Relaxed structures: Fm-3m VH2(111) on I4/mmm WSi2(110)

9 cells of VH2(111) on 4 of WSi2(110), with [1-10] along [1-11]; the film is strained by +2.1% and +1.5% in the plane and −1.0% along its normal. The learned potential PET-MAD placed the film on the substrate, for up to three pairs of terminations. DFT then relaxed up to 6 Å on each side of the interface, with the rest of the substrate held and the rest of the film rigid, and the same atoms of each slab alone.

The interface (72 H, 48 Si, 36 V and 24 W atoms), relaxed in r2SCAN+rVV10:
180
Lattice="9.0159 0 0 -4.4626 7.834 0 0 0 34.56" pbc="T T F"
Si 3.411 0.643 6.53
Si 7.919 0.643 6.53
Si -1.134 3.282 6.53
Si 3.374 3.282 6.53
Si 1.18 4.56 6.53
Si 5.688 4.56 6.53
Si -3.365 7.199 6.53
Si 1.143 7.199 6.53
W 1.141 1.959 6.689
W 5.649 1.959 6.689
W -1.09 5.876 6.689
W 3.418 5.876 6.689
Si 2.262 1.307 8.813
Si 6.77 1.307 8.813
Si 0.017 2.612 8.812
Si 4.525 2.612 8.812
Si 0.03 5.224 8.813
Si 4.538 5.224 8.813
Si -2.215 6.529 8.812
Si 2.293 6.529 8.812
W 0.001 0.002 8.887
W 4.509 0.002 8.887
W -2.23 3.919 8.887
W 2.278 3.919 8.887
Si 3.393 0.648 11.091
Si 7.901 0.648 11.091
W 1.138 1.959 11.091
W 5.646 1.959 11.091
Si -1.117 3.269 11.091
Si 3.392 3.269 11.091
Si 1.162 4.565 11.091
Si 5.67 4.565 11.091
W -1.093 5.875 11.091
W 3.415 5.875 11.091
Si -3.348 7.186 11.091
Si 1.16 7.186 11.091
W 4.502 0.003 13.347
W 9.013 0.002 13.349
Si 6.761 1.314 13.347
Si 4.531 2.607 13.345
W 2.273 3.918 13.349
Si 0.019 5.225 13.347
Si 4.531 5.226 13.339
Si -2.209 6.523 13.345
Si 2.296 6.525 13.346
Si 2.244 1.315 13.363
Si 0.022 2.607 13.357
W -2.229 3.915 13.352
Si 3.38 0.655 15.623
Si 7.897 0.655 15.626
W 1.131 1.962 15.615
W 5.648 1.963 15.597
Si 3.39 3.273 15.614
Si 1.153 4.563 15.626
Si 5.66 4.57 15.617
W -1.097 5.871 15.597
W 3.411 5.877 15.575
Si -3.352 7.184 15.614
Si 1.151 7.19 15.593
Si -1.11 3.264 15.662
W 4.486 0.011 17.799
Si 4.495 2.564 17.821
W 6.747 3.938 17.849
Si 2.276 6.536 17.804
Si -2.19 6.574 17.822
Si 2.246 1.314 17.893
Si 6.774 1.327 17.897
W 2.309 3.943 17.852
Si 0.013 5.206 17.897
Si 4.525 5.229 17.884
W 4.545 7.791 17.852
Si -0.004 2.621 18.183
H 2.867 4.294 19.645
H 6.153 4.282 19.631
H 4.516 7.132 19.645
H 4.486 1.793 19.742
H -1.525 6.962 19.741
H 1.544 6.96 19.696
H 1.54 1.723 19.928
H 7.471 1.737 19.901
H 0 4.396 19.901
V 4.513 3.552 20.126
V -3.041 6.069 20.125
V 3.055 6.082 20.147
V 5.955 0.869 20.33
V 0.004 6.142 20.329
V 3.044 0.849 20.363
V -0.003 0.943 20.371
V 1.453 3.45 20.371
V -1.468 3.471 20.415
H 4.512 5.236 20.781
H 4.504 0 20.87
H 3.043 2.638 20.851
H 5.964 2.642 20.854
H -1.532 5.258 20.854
H 1.536 5.252 20.851
H -2.974 7.798 20.851
H 3.025 7.813 20.851
H -0.008 2.622 20.983
H 4.494 3.502 21.996
H -3.007 6.109 21.996
H 3.009 6.109 22.008
H 2.958 0.898 22.137
H 5.991 0.897 22.119
H -0.002 6.097 22.119
H -0.029 0.874 22.161
H -1.526 3.504 22.186
H 1.501 3.506 22.16
V 4.472 0.018 22.619
V 3.01 2.645 22.646
V 1.52 5.249 22.639
V 4.506 5.239 22.577
V -2.996 7.822 22.646
V 3.018 7.828 22.639
V -0.013 2.625 22.728
V 5.969 2.642 22.651
V -1.529 5.253 22.651
H 1.506 1.743 23.234
H 7.471 1.745 23.234
H 4.486 1.756 23.218
H -0.006 4.392 23.234
H 3.019 4.383 23.209
H 5.981 4.381 23.212
H -1.494 6.981 23.218
H 1.51 6.98 23.216
H 4.515 6.955 23.209
H 1.462 0.021 24.463
H 4.468 0.021 24.463
H 7.473 0.021 24.463
H -0.025 2.632 24.463
H 2.98 2.632 24.463
H 5.985 2.632 24.463
H -1.513 5.244 24.463
H 1.492 5.244 24.463
H 4.498 5.244 24.463
V 1.475 1.761 25.028
V 4.48 1.761 25.028
V 7.486 1.761 25.028
V -0.013 4.373 25.028
V 2.993 4.373 25.028
V 5.998 4.373 25.028
V -1.5 6.984 25.028
V 1.505 6.984 25.028
V 4.51 6.984 25.028
H -0.029 0.888 25.61
H 2.976 0.888 25.61
H 5.982 0.888 25.61
H -1.516 3.499 25.61
H 1.489 3.499 25.61
H 4.494 3.499 25.61
H -3.004 6.111 25.61
H 0.001 6.111 25.61
H 3.006 6.111 25.61
H 1.477 1.753 26.857
H 4.482 1.753 26.857
H 7.488 1.753 26.857
H -0.01 4.364 26.857
H 2.995 4.364 26.857
H 6 4.364 26.857
H -1.498 6.975 26.857
H 1.507 6.975 26.857
H 4.513 6.975 26.857
V -0.024 0.879 27.351
V 2.981 0.879 27.351
V 5.986 0.879 27.351
V -1.512 3.49 27.351
V 1.493 3.49 27.351
V 4.499 3.49 27.351
V -2.999 6.102 27.351
V 0.006 6.102 27.351
V 3.011 6.102 27.351
H 1.472 0.007 28.092
H 4.478 0.007 28.092
H 7.483 0.007 28.092
H -0.015 2.618 28.092
H 2.99 2.618 28.092
H 5.995 2.618 28.092
H -1.503 5.23 28.092
H 1.503 5.23 28.092
H 4.508 5.23 28.092

The strained slab of Fm-3m VH2(111) alone (72 H and 36 V atoms), relaxed in r2SCAN+rVV10:
108
Lattice="9.0159 0 0 -4.4626 7.834 0 0 0 21.6" pbc="T T F"
H 1.479 1.76 6.519
H 4.484 1.76 6.519
H 7.489 1.76 6.519
H -0.008 4.372 6.519
H 2.997 4.372 6.519
H 6.002 4.372 6.519
H -1.496 6.983 6.519
H 1.509 6.983 6.519
H 4.515 6.983 6.519
V -0.025 0.888 7.308
V 2.98 0.888 7.308
V 5.985 0.888 7.308
V -1.513 3.5 7.308
V 1.493 3.5 7.308
V 4.498 3.499 7.308
V -3 6.111 7.308
V 0.005 6.111 7.308
V 3.01 6.111 7.308
H 1.475 0.016 7.789
H 4.48 0.016 7.789
H 7.486 0.016 7.789
H -0.012 2.627 7.789
H 2.993 2.627 7.789
H 5.998 2.627 7.789
H -1.5 5.239 7.789
H 1.505 5.239 7.789
H 4.511 5.239 7.789
H -0.036 0.894 9.047
H 2.969 0.895 9.047
H 5.975 0.895 9.047
H -1.524 3.506 9.047
H 1.482 3.506 9.047
H 4.487 3.506 9.047
H -3.011 6.117 9.047
H -0.006 6.117 9.047
H 2.999 6.117 9.047
V 1.464 0.023 9.606
V 4.469 0.023 9.606
V 7.474 0.023 9.606
V -0.024 2.634 9.607
V 2.982 2.634 9.606
V 5.987 2.634 9.606
V -1.511 5.246 9.606
V 1.494 5.245 9.606
V 4.499 5.245 9.607
H 1.477 1.762 10.176
H 4.483 1.762 10.176
H 7.488 1.762 10.176
H -0.01 4.374 10.176
H 2.995 4.374 10.176
H 6 4.374 10.176
H -1.498 6.985 10.176
H 1.508 6.985 10.176
H 4.513 6.985 10.176
H 1.463 0.024 11.419
H 4.468 0.024 11.419
H 7.474 0.024 11.419
H -0.024 2.635 11.419
H 2.981 2.635 11.419
H 5.986 2.635 11.419
H -1.512 5.247 11.419
H 1.493 5.247 11.419
H 4.499 5.247 11.419
V 1.476 1.764 11.983
V 4.481 1.764 11.983
V 7.487 1.764 11.983
V -0.012 4.376 11.983
V 2.994 4.376 11.983
V 5.999 4.376 11.983
V -1.499 6.987 11.983
V 1.506 6.987 11.983
V 4.511 6.987 11.983
H -0.028 0.891 12.565
H 2.977 0.891 12.565
H 5.982 0.891 12.565
H -1.516 3.502 12.565
H 1.49 3.502 12.565
H 4.495 3.502 12.565
H -3.003 6.114 12.565
H 0.002 6.114 12.565
H 3.007 6.114 12.565
H 1.478 1.756 13.813
H 4.483 1.756 13.813
H 7.489 1.756 13.813
H -0.01 4.367 13.813
H 2.996 4.367 13.813
H 6.001 4.367 13.813
H -1.497 6.978 13.813
H 1.508 6.978 13.813
H 4.514 6.978 13.813
V -0.023 0.882 14.306
V 2.982 0.882 14.306
V 5.987 0.882 14.306
V -1.511 3.494 14.306
V 1.494 3.494 14.306
V 4.5 3.494 14.306
V -2.999 6.105 14.306
V 0.007 6.105 14.306
V 3.012 6.105 14.306
H 1.473 0.01 15.048
H 4.479 0.01 15.048
H 7.484 0.01 15.048
H -0.014 2.622 15.048
H 2.991 2.622 15.048
H 5.996 2.622 15.048
H -1.502 5.233 15.048
H 1.504 5.233 15.048
H 4.509 5.233 15.048
